Relaxed structures from a DFT study of Al on Si's site next to N on Si's site in Si (Fd-3m)

They can include metastable forms, forms that only their symmetry keeps from distorting, and reference structures, such as a clean host or a free molecule. Many lattices were held, and may come from another functional. Learned potentials proposed many of the starting structures, and made any amorphous part.

A supercell with the defect (1 Al, 1 N and 214 Si atoms, charge -1, net moment 1 μB), relaxed in HSE06:
216
Lattice="16.3327 0 0 0 0 16.3327 0 -16.3327 0" pbc="T T T"
Si 0.671 -15.65 0.674
Si 6.102 -15.657 0.674
Si 11.555 -15.644 0.702
Si 3.386 -12.942 0.67
Si 8.838 -12.929 0.689
Si 14.284 -12.921 0.692
Si 0.672 -10.209 0.679
Si 6.118 -10.209 0.68
Si 11.568 -10.2 0.688
Si 3.4 -7.49 0.673
Si 8.847 -7.481 0.681
Si 14.295 -7.457 0.665
Si 0.676 -4.764 0.682
Si 6.125 -4.762 0.674
Si 11.58 -4.751 0.673
Si 3.393 -2.039 0.673
Si 8.855 -2.036 0.676
Si 14.295 -2.028 0.675
Si 4.75 -14.293 2.043
Si 15.648 -14.291 2.047
Si 2.032 -11.575 2.041
Si 7.479 -11.567 2.046
Si 4.759 -8.848 2.041
Si 10.206 -8.843 2.046
Si 15.646 -8.847 2.04
Si 2.037 -6.131 2.035
Si 7.484 -6.121 2.041
Si 12.934 -6.114 2.043
Si 4.762 -3.399 2.031
Si 10.218 -3.393 2.042
Si 15.65 -3.396 2.041
Si 2.034 -0.678 2.039
Si 7.493 -0.675 2.037
Si 12.931 -0.675 2.048
Si 10.201 -14.286 2.062
Si 12.927 -11.564 2.058
Si 3.392 -15.654 3.41
Si 8.858 -15.655 3.424
Si 14.293 -15.653 3.416
Si 0.675 -12.936 3.416
Si 6.121 -12.935 3.403
Si 11.573 -12.932 3.424
Si 3.4 -10.215 3.398
Si 8.846 -10.208 3.407
Si 14.294 -10.222 3.429
Si 0.68 -7.491 3.397
Si 6.125 -7.487 3.402
Si 11.575 -7.484 3.404
Si 3.403 -4.767 3.391
Si 8.855 -4.763 3.398
Si 14.294 -4.755 3.409
Si 0.678 -2.039 3.407
Si 6.133 -2.043 3.389
Si 11.578 -2.036 3.415
Si 4.776 -0.682 4.75
Si 2.03 -14.297 4.783
Si 7.489 -14.291 4.767
Si 12.938 -14.298 4.792
Si 4.759 -11.575 4.764
Si 10.208 -11.567 4.775
Si 15.644 -11.61 4.813
Si 2.037 -8.853 4.757
Si 7.484 -8.848 4.768
Si 12.934 -8.845 4.775
Si 4.763 -6.126 4.762
Si 10.213 -6.124 4.765
Si 15.656 -6.129 4.758
Si 2.047 -3.406 4.755
Si 7.492 -3.401 4.757
Si 12.938 -3.394 4.78
Si 10.238 -0.676 4.801
Si 15.654 -0.681 4.781
Si 6.128 -15.651 6.12
Si 3.398 -12.93 6.13
Si 8.851 -12.934 6.133
Si 0.677 -10.206 6.124
Si 6.125 -10.215 6.126
Si 11.579 -10.214 6.136
Si 3.404 -7.497 6.121
Si 8.854 -7.49 6.126
Si 14.294 -7.478 6.132
Si 0.694 -4.773 6.115
Si 6.134 -4.768 6.121
Si 11.57 -4.759 6.128
Si 3.423 -2.053 6.107
Si 8.847 -2.039 6.127
Si 0.676 -15.663 6.159
Si 11.621 -15.659 6.189
Si 14.304 -13.009 6.214
Si 14.3 -2.038 6.153
Si 4.768 -14.295 7.481
Si 10.215 -14.292 7.5
Si 2.028 -11.566 7.481
Si 7.487 -11.572 7.494
Si 12.936 -11.583 7.504
Si 4.762 -8.859 7.489
Si 10.217 -8.846 7.495
Si 15.649 -8.847 7.492
Si 2.047 -6.133 7.482
Si 7.492 -6.131 7.488
Si 12.937 -6.109 7.494
Si 4.776 -3.407 7.481
Si 10.2 -3.404 7.485
Si 15.677 -3.41 7.48
Si 2.08 -0.686 7.47
Si 7.484 -0.678 7.489
Si 15.65 -14.41 7.636
Si 12.999 -0.686 7.589
Si 3.402 -15.637 8.839
Si 0.692 -12.933 8.849
Si 6.115 -12.929 8.849
Si 3.392 -10.216 8.849
Si 0.678 -7.481 8.85
Si 6.133 -7.5 8.845
Si 3.426 -4.783 8.833
Si 8.846 -4.761 8.849
Si 0.787 -2.114 8.779
Si 11.553 -2.042 8.845
Si 8.842 -15.648 8.855
Si 11.577 -12.941 8.865
Si 8.854 -10.212 8.851
Si 14.294 -10.212 8.86
Si 11.576 -7.473 8.851
Si 14.299 -4.737 8.851
Si 6.121 -2.038 8.852
Si 14.371 -15.827 9.163
Si 1.947 -14.38 10.186
Si 7.475 -14.289 10.213
Si 12.931 -14.294 10.25
Si 4.726 -11.598 10.217
Si 10.211 -11.571 10.22
Si 15.643 -11.587 10.22
Si 7.493 -8.851 10.213
Si 2.034 -8.85 10.211
Si 12.931 -8.84 10.212
Si 4.778 -6.139 10.206
Si 10.239 -6.087 10.212
Si 15.654 -6.108 10.208
Si 2.084 -3.423 10.203
Si 7.485 -3.4 10.21
Si 12.999 -3.299 10.201
Si 4.748 -0.682 10.207
Si 10.205 -0.67 10.219
N 15.197 -0.453 10.434
Al 0.318 -15.871 11.35
Si 14.374 -1.725 11.391
Si 3.334 -12.994 11.543
Si 6.109 -15.653 11.569
Si 11.538 -15.623 11.598
Si 8.828 -12.918 11.576
Si 14.259 -12.907 11.613
Si 0.67 -10.214 11.571
Si 6.102 -10.214 11.564
Si 11.555 -10.186 11.577
Si 3.392 -7.478 11.566
Si 8.859 -7.464 11.565
Si 14.293 -7.472 11.569
Si 6.129 -4.769 11.569
Si 0.677 -4.73 11.559
Si 11.621 -4.698 11.561
Si 3.405 -2.052 11.584
Si 8.842 -2.034 11.572
Si 15.654 -3.25 12.809
Si 1.947 -0.705 12.839
Si 4.73 -14.299 12.923
Si 15.611 -14.298 12.921
Si 2.025 -11.591 12.923
Si 7.465 -11.561 12.935
Si 12.904 -11.537 12.943
Si 4.749 -8.845 12.928
Si 10.201 -8.826 12.935
Si 15.648 -8.841 12.93
Si 2.03 -6.106 12.925
Si 7.49 -6.122 12.93
Si 12.939 -6.095 12.922
Si 4.771 -3.41 12.926
Si 10.216 -3.387 12.928
Si 7.475 -0.676 12.933
Si 12.933 -0.639 12.925
Si 10.179 -14.27 12.951
Si 3.333 -15.68 14.225
Si 14.307 -4.672 14.209
Si 8.829 -15.645 14.302
Si 14.261 -15.608 14.313
Si 0.648 -12.944 14.276
Si 6.1 -12.935 14.286
Si 11.557 -12.916 14.305
Si 3.386 -10.217 14.28
Si 8.839 -10.199 14.292
Si 14.283 -10.194 14.3
Si 0.675 -7.473 14.286
Si 6.121 -7.484 14.286
Si 11.574 -7.463 14.289
Si 3.399 -4.758 14.291
Si 8.851 -4.754 14.287
Si 0.694 -2.04 14.289
Si 6.116 -2.039 14.292
Si 11.579 -2.023 14.279
Si 2.025 -14.299 15.628
Si 15.646 -11.57 15.65
Si 2.032 -8.847 15.646
Si 4.76 -6.124 15.647
Si 15.644 -6.074 15.609
Si 7.487 -3.394 15.65
Si 12.937 -3.384 15.637
Si 4.726 -0.671 15.622
Si 10.212 -0.668 15.649
Si 15.644 -0.668 15.634
Si 7.465 -14.286 15.66
Si 12.905 -14.279 15.682
Si 4.749 -11.569 15.652
Si 10.197 -11.559 15.662
Si 7.479 -8.842 15.654
Si 12.927 -8.829 15.657
Si 10.209 -6.113 15.654
Si 2.029 -3.408 15.656
